Relaxed crystal structures

Hf4CrGa3N (P-31m), relaxed in r2SCAN:
{"group": "P-31m", "cell": {"a": 7.836, "c": 5.459}, "sites": [["Hf", "6k", 0.2313, 0, 0.2494], ["Hf", "2d", "1/3", "2/3", 0.5], ["Cr", "2c", "1/3", "2/3", 0], ["Ga", "6k", 0.5925, 0, 0.2338], ["N", "1a", 0, 0, 0], ["N", "1b", 0, 0, 0.5]]}

Sc3CrN (P-1), relaxed in PBEsol:
{"group": "P-1", "cell": {"a": 6.133, "b": 6.345, "c": 9.34, "alpha": 70.25, "beta": 85.2, "gamma": 75.26}, "sites": [["Sc", "2i", 0.0587, 0.1077, 0.749], ["Sc", "2i", 0.0938, 0.603, 0.7508], ["Sc", "2i", 0.2455, 0.1741, 0.0246], ["Sc", "2i", 0.2493, 0.9573, 0.4741], ["Sc", "2i", 0.2543, 0.4545, 0.4575], ["Sc", "2i", 0.2587, 0.6631, 0.0453], ["Cr", "2i", 0.4842, 0.8097, 0.7563], ["Cr", "2i", 0.4862, 0.1936, 0.7443], ["N", "1a", 0, 0, 0], ["N", "1c", 0, 0.5, 0], ["N", "2i", 0.0077, 0.7436, 0.503]]}
